Relaxed structures from a DFT study of the reaction SiH2Cl2(g) → SiHCl2* + H* (dissociative adsorption) at the two atoms of one dimer (bare Ge and bare Ge) on clean Ge(001)-2×1, strained by −3.0% in its plane

They can include metastable forms and reference structures, such as a clean host or a free molecule. Learned potentials proposed many of the starting structures, and made any amorphous part.

A slab (Cl2Ge112H34Si), relaxed in r2SCAN+rVV10 with the first 64 atoms held:
149
Lattice="15.5209 0 0 0 15.5209 0 0 0 27.5" pbc="T T F"
H 1.94 0.792 6
H 5.82 0.792 6
H 9.701 0.792 6
H 13.581 0.792 6
H 1.94 3.088 6
H 5.82 3.088 6
H 9.701 3.088 6
H 13.581 3.088 6
H 1.94 4.672 6
H 5.82 4.672 6
H 9.701 4.672 6
H 13.581 4.672 6
H 1.94 6.968 6
H 5.82 6.968 6
H 9.701 6.968 6
H 13.581 6.968 6
H 1.94 8.552 6
H 5.82 8.552 6
H 9.701 8.552 6
H 13.581 8.552 6
H 1.94 10.849 6
H 5.82 10.849 6
H 9.701 10.849 6
H 13.581 10.849 6
H 1.94 12.433 6
H 5.82 12.433 6
H 9.701 12.433 6
H 13.581 12.433 6
H 1.94 14.729 6
H 5.82 14.729 6
H 9.701 14.729 6
H 13.581 14.729 6
Ge 1.94 1.94 7.026
Ge 5.82 1.94 7.026
Ge 9.701 1.94 7.026
Ge 13.581 1.94 7.026
Ge 1.94 5.82 7.026
Ge 5.82 5.82 7.026
Ge 9.701 5.82 7.026
Ge 13.581 5.82 7.026
Ge 1.94 9.701 7.026
Ge 5.82 9.701 7.026
Ge 9.701 9.701 7.026
Ge 13.581 9.701 7.026
Ge 1.94 13.581 7.026
Ge 5.82 13.581 7.026
Ge 9.701 13.581 7.026
Ge 13.581 13.581 7.026
Ge 0 1.94 8.47
Ge 3.88 1.94 8.47
Ge 7.76 1.94 8.47
Ge 11.641 1.94 8.47
Ge 0 5.82 8.47
Ge 3.88 5.82 8.47
Ge 7.76 5.82 8.47
Ge 11.641 5.82 8.47
Ge 0 9.701 8.47
Ge 3.88 9.701 8.47
Ge 7.76 9.701 8.47
Ge 11.641 9.701 8.47
Ge 0 13.581 8.47
Ge 3.88 13.581 8.47
Ge 7.76 13.581 8.47
Ge 11.641 13.581 8.47
Ge 3.94 -0.001 9.915
Ge 7.748 0 9.908
Ge 11.698 -0.001 9.916
Ge 15.508 0 9.907
Ge 3.895 3.881 9.909
Ge 7.701 3.881 9.918
Ge 11.649 3.879 9.905
Ge 15.463 3.88 9.913
Ge 3.939 7.759 9.916
Ge 7.746 7.76 9.906
Ge 11.698 7.759 9.912
Ge 15.509 7.761 9.905
Ge 3.896 11.64 9.906
Ge 7.702 11.641 9.915
Ge 11.656 11.644 9.9
Ge 15.464 11.642 9.912
Ge 1.963 0.003 11.273
Ge 9.722 0.001 11.278
Ge 1.918 3.881 11.274
Ge 9.677 3.884 11.279
Ge 1.962 7.762 11.275
Ge 9.721 7.758 11.271
Ge 1.919 11.642 11.271
Ge 9.685 11.647 11.267
Ge 5.854 -0.002 11.438
Ge 5.788 3.884 11.443
Ge 13.545 3.875 11.427
Ge 5.852 7.756 11.437
Ge 13.613 7.759 11.429
Ge 5.788 11.637 11.438
Ge 13.548 11.646 11.426
Ge 13.613 15.519 11.435
Ge 1.942 1.942 12.7
Ge 9.704 1.941 12.701
Ge 1.937 5.821 12.701
Ge 9.687 5.823 12.706
Ge 1.936 9.704 12.697
Ge 9.709 9.707 12.679
Ge 1.939 13.582 12.696
Ge 9.696 13.579 12.702
Ge 5.822 1.939 12.923
Ge 13.581 1.939 12.916
Ge 5.819 5.823 12.936
Ge 13.57 5.814 12.905
Ge 5.817 9.694 12.922
Ge 13.574 9.707 12.901
Ge 5.821 13.578 12.924
Ge 13.578 13.58 12.92
Ge 3.814 1.804 14.308
Ge 11.577 1.799 14.306
Ge 0.066 2.075 14.302
Ge 7.832 2.07 14.305
Ge 0.05 5.666 14.292
Ge 7.83 5.672 14.321
Ge 3.804 5.963 14.314
Ge 11.571 5.96 14.294
Ge 3.805 9.563 14.305
Ge 11.575 9.556 14.288
Ge 0.052 9.849 14.29
Ge 7.85 9.828 14.268
Ge 0.067 13.44 14.301
Ge 7.825 13.43 14.315
Ge 3.81 13.722 14.303
Ge 11.569 13.715 14.306
Ge 2.9 3.881 15.126
Ge 10.668 3.879 15.117
Ge 0.929 7.758 15.091
Ge 2.9 11.643 15.118
Ge 10.667 11.63 15.118
Ge 0.976 15.518 15.121
Ge 8.74 15.511 15.125
Ge 8.738 7.758 15.168
Ge 3.344 0 15.975
Ge 0.527 3.878 15.973
Ge 8.305 3.866 15.982
Ge 3.278 7.766 15.962
Ge 11.143 7.761 15.974
Ge 0.53 11.638 15.971
Ge 8.297 11.607 15.962
Ge 11.109 15.518 15.976
H 5.864 8.993 16.978
H 8.112 8.019 17.148
Si 6.774 8.201 17.82
Cl 6.039 6.329 18.112
Cl 7.113 9.138 19.587

A slab (Cl2Ge112H34Si), relaxed in r2SCAN+rVV10 with the first 64 atoms held:
149
Lattice="15.5209 0 0 0 15.5209 0 0 0 27.5" pbc="T T F"
H 1.94 0.792 6
H 5.82 0.792 6
H 9.701 0.792 6
H 13.581 0.792 6
H 1.94 3.088 6
H 5.82 3.088 6
H 9.701 3.088 6
H 13.581 3.088 6
H 1.94 4.672 6
H 5.82 4.672 6
H 9.701 4.672 6
H 13.581 4.672 6
H 1.94 6.968 6
H 5.82 6.968 6
H 9.701 6.968 6
H 13.581 6.968 6
H 1.94 8.552 6
H 5.82 8.552 6
H 9.701 8.552 6
H 13.581 8.552 6
H 1.94 10.849 6
H 5.82 10.849 6
H 9.701 10.849 6
H 13.581 10.849 6
H 1.94 12.433 6
H 5.82 12.433 6
H 9.701 12.433 6
H 13.581 12.433 6
H 1.94 14.729 6
H 5.82 14.729 6
H 9.701 14.729 6
H 13.581 14.729 6
Ge 1.94 1.94 7.026
Ge 5.82 1.94 7.026
Ge 9.701 1.94 7.026
Ge 13.581 1.94 7.026
Ge 1.94 5.82 7.026
Ge 5.82 5.82 7.026
Ge 9.701 5.82 7.026
Ge 13.581 5.82 7.026
Ge 1.94 9.701 7.026
Ge 5.82 9.701 7.026
Ge 9.701 9.701 7.026
Ge 13.581 9.701 7.026
Ge 1.94 13.581 7.026
Ge 5.82 13.581 7.026
Ge 9.701 13.581 7.026
Ge 13.581 13.581 7.026
Ge 0 1.94 8.47
Ge 3.88 1.94 8.47
Ge 7.76 1.94 8.47
Ge 11.641 1.94 8.47
Ge 0 5.82 8.47
Ge 3.88 5.82 8.47
Ge 7.76 5.82 8.47
Ge 11.641 5.82 8.47
Ge 0 9.701 8.47
Ge 3.88 9.701 8.47
Ge 7.76 9.701 8.47
Ge 11.641 9.701 8.47
Ge 0 13.581 8.47
Ge 3.88 13.581 8.47
Ge 7.76 13.581 8.47
Ge 11.641 13.581 8.47
Ge 3.939 0 9.915
Ge 7.748 0 9.907
Ge 11.699 -0.001 9.914
Ge 15.509 0 9.906
Ge 3.894 3.88 9.906
Ge 7.704 3.881 9.916
Ge 11.656 3.878 9.905
Ge 15.464 3.881 9.915
Ge 3.937 7.76 9.915
Ge 7.746 7.761 9.906
Ge 11.697 7.76 9.913
Ge 15.506 7.762 9.906
Ge 3.894 11.641 9.906
Ge 7.704 11.641 9.916
Ge 11.655 11.641 9.905
Ge 15.462 11.641 9.916
Ge 1.962 0.006 11.275
Ge 1.921 3.885 11.275
Ge 9.684 3.875 11.274
Ge 1.959 7.766 11.273
Ge 9.721 7.757 11.271
Ge 1.919 11.644 11.274
Ge 9.683 11.637 11.273
Ge 9.722 15.517 11.275
Ge 5.853 0 11.436
Ge 5.788 3.881 11.435
Ge 13.548 3.881 11.434
Ge 5.851 7.758 11.435
Ge 13.612 7.762 11.432
Ge 5.788 11.64 11.435
Ge 13.546 11.64 11.436
Ge 13.614 15.518 11.433
Ge 1.945 1.946 12.701
Ge 9.706 1.935 12.7
Ge 1.939 5.827 12.697
Ge 9.698 5.816 12.692
Ge 1.937 9.706 12.7
Ge 9.698 9.697 12.694
Ge 1.94 13.586 12.697
Ge 9.699 13.576 12.698
Ge 5.821 1.941 12.92
Ge 13.586 1.938 12.915
Ge 5.816 5.819 12.923
Ge 13.576 5.823 12.917
Ge 5.815 9.699 12.917
Ge 13.57 9.699 12.92
Ge 5.82 13.58 12.922
Ge 13.579 13.58 12.922
Ge 3.815 1.812 14.31
Ge 11.582 1.798 14.302
Ge 0.071 2.078 14.303
Ge 7.831 2.068 14.302
Ge 0.064 5.681 14.299
Ge 7.834 5.669 14.287
Ge 3.806 5.966 14.304
Ge 11.567 5.97 14.3
Ge 3.81 9.566 14.306
Ge 11.561 9.555 14.308
Ge 0.059 9.84 14.3
Ge 7.832 9.831 14.286
Ge 0.069 13.441 14.304
Ge 7.829 13.433 14.306
Ge 3.811 13.723 14.304
Ge 11.569 13.715 14.306
Ge 0.978 -0.001 15.122
Ge 2.902 3.889 15.129
Ge 10.68 3.88 15.103
Ge 8.711 7.749 15.145
Ge 0.97 7.761 15.108
Ge 2.902 11.644 15.121
Ge 10.656 11.637 15.122
Ge 8.741 15.512 15.122
Ge 3.347 0.005 15.974
Ge 11.109 -0.001 15.974
Ge 0.528 3.882 15.975
Ge 8.32 3.873 15.955
Ge 3.331 7.765 15.973
Ge 11.095 7.757 15.991
Ge 0.533 11.639 15.972
Ge 8.286 11.623 15.971
Cl 6.946 7.929 17.645
Cl 5.265 5.015 17.876
H 7.945 5.506 18.826
Si 6.659 6.215 18.756
H 6.139 6.643 20.065

A slab (Cl2Ge112H34Si), relaxed in r2SCAN+rVV10 with the first 64 atoms held:
149
Lattice="15.5209 0 0 0 15.5209 0 0 0 27.5" pbc="T T F"
H 1.94 0.792 6
H 5.82 0.792 6
H 9.701 0.792 6
H 13.581 0.792 6
H 1.94 3.088 6
H 5.82 3.088 6
H 9.701 3.088 6
H 13.581 3.088 6
H 1.94 4.672 6
H 5.82 4.672 6
H 9.701 4.672 6
H 13.581 4.672 6
H 1.94 6.968 6
H 5.82 6.968 6
H 9.701 6.968 6
H 13.581 6.968 6
H 1.94 8.552 6
H 5.82 8.552 6
H 9.701 8.552 6
H 13.581 8.552 6
H 1.94 10.849 6
H 5.82 10.849 6
H 9.701 10.849 6
H 13.581 10.849 6
H 1.94 12.433 6
H 5.82 12.433 6
H 9.701 12.433 6
H 13.581 12.433 6
H 1.94 14.729 6
H 5.82 14.729 6
H 9.701 14.729 6
H 13.581 14.729 6
Ge 1.94 1.94 7.026
Ge 5.82 1.94 7.026
Ge 9.701 1.94 7.026
Ge 13.581 1.94 7.026
Ge 1.94 5.82 7.026
Ge 5.82 5.82 7.026
Ge 9.701 5.82 7.026
Ge 13.581 5.82 7.026
Ge 1.94 9.701 7.026
Ge 5.82 9.701 7.026
Ge 9.701 9.701 7.026
Ge 13.581 9.701 7.026
Ge 1.94 13.581 7.026
Ge 5.82 13.581 7.026
Ge 9.701 13.581 7.026
Ge 13.581 13.581 7.026
Ge 0 1.94 8.47
Ge 3.88 1.94 8.47
Ge 7.76 1.94 8.47
Ge 11.641 1.94 8.47
Ge 0 5.82 8.47
Ge 3.88 5.82 8.47
Ge 7.76 5.82 8.47
Ge 11.641 5.82 8.47
Ge 0 9.701 8.47
Ge 3.88 9.701 8.47
Ge 7.76 9.701 8.47
Ge 11.641 9.701 8.47
Ge 0 13.581 8.47
Ge 3.88 13.581 8.47
Ge 7.76 13.581 8.47
Ge 11.641 13.581 8.47
Ge 3.938 0 9.914
Ge 7.746 -0.001 9.905
Ge 11.697 0 9.915
Ge 15.508 0.001 9.906
Ge 3.894 3.88 9.907
Ge 7.702 3.881 9.914
Ge 11.654 3.88 9.905
Ge 15.465 3.88 9.914
Ge 3.938 7.76 9.916
Ge 7.743 7.762 9.904
Ge 11.697 7.759 9.915
Ge 15.509 7.761 9.905
Ge 3.896 11.64 9.907
Ge 7.704 11.641 9.916
Ge 11.653 11.641 9.907
Ge 15.465 11.642 9.913
Ge 1.962 0.003 11.274
Ge 9.718 0.001 11.273
Ge 1.919 3.88 11.276
Ge 9.679 3.884 11.271
Ge 1.961 7.761 11.276
Ge 9.716 7.763 11.269
Ge 1.92 11.638 11.273
Ge 9.68 11.644 11.277
Ge 5.853 -0.001 11.434
Ge 13.614 0 11.434
Ge 5.789 3.882 11.434
Ge 13.55 3.88 11.431
Ge 5.853 7.758 11.437
Ge 13.614 7.76 11.432
Ge 5.79 11.638 11.437
Ge 13.55 11.645 11.431
Ge 1.945 1.941 12.705
Ge 9.705 1.941 12.688
Ge 1.94 5.82 12.7
Ge 9.702 5.827 12.692
Ge 1.94 9.7 12.703
Ge 9.703 9.7 12.697
Ge 1.942 13.581 12.694
Ge 9.702 13.584 12.704
Ge 5.825 1.94 12.914
Ge 13.584 1.941 12.916
Ge 5.828 5.819 12.924
Ge 13.584 5.818 12.916
Ge 5.825 9.697 12.922
Ge 13.586 9.704 12.91
Ge 5.823 13.579 12.92
Ge 13.582 13.583 12.92
Ge 3.823 1.804 14.308
Ge 11.564 1.802 14.28
Ge 0.066 2.076 14.307
Ge 7.836 2.07 14.292
Ge 0.066 5.678 14.306
Ge 7.838 5.671 14.31
Ge 3.814 5.96 14.303
Ge 11.567 5.966 14.278
Ge 3.816 9.562 14.306
Ge 11.582 9.572 14.293
Ge 0.063 9.838 14.305
Ge 7.835 9.824 14.306
Ge 0.071 13.441 14.3
Ge 7.827 13.433 14.311
Ge 3.813 13.72 14.3
Ge 11.578 13.728 14.31
Ge 0.98 -0.001 15.118
Ge 2.907 3.882 15.122
Ge 0.966 7.758 15.123
Ge 8.758 7.75 15.125
Ge 2.904 11.642 15.119
Ge 10.669 11.646 15.121
Ge 8.742 15.512 15.117
Ge 10.707 3.884 15.166
Ge 11.109 0.017 15.971
Ge 0.539 3.878 15.977
Ge 8.299 3.86 15.971
Ge 3.337 7.761 15.973
Ge 11.137 7.764 15.958
Ge 0.537 11.642 15.972
Ge 8.302 11.628 15.974
Ge 3.348 15.519 15.972
Cl 12.069 3.875 17.652
H 9.903 5.737 18.078
Si 10.637 4.746 18.88
H 9.808 3.659 19.421
Cl 11.622 5.676 20.398
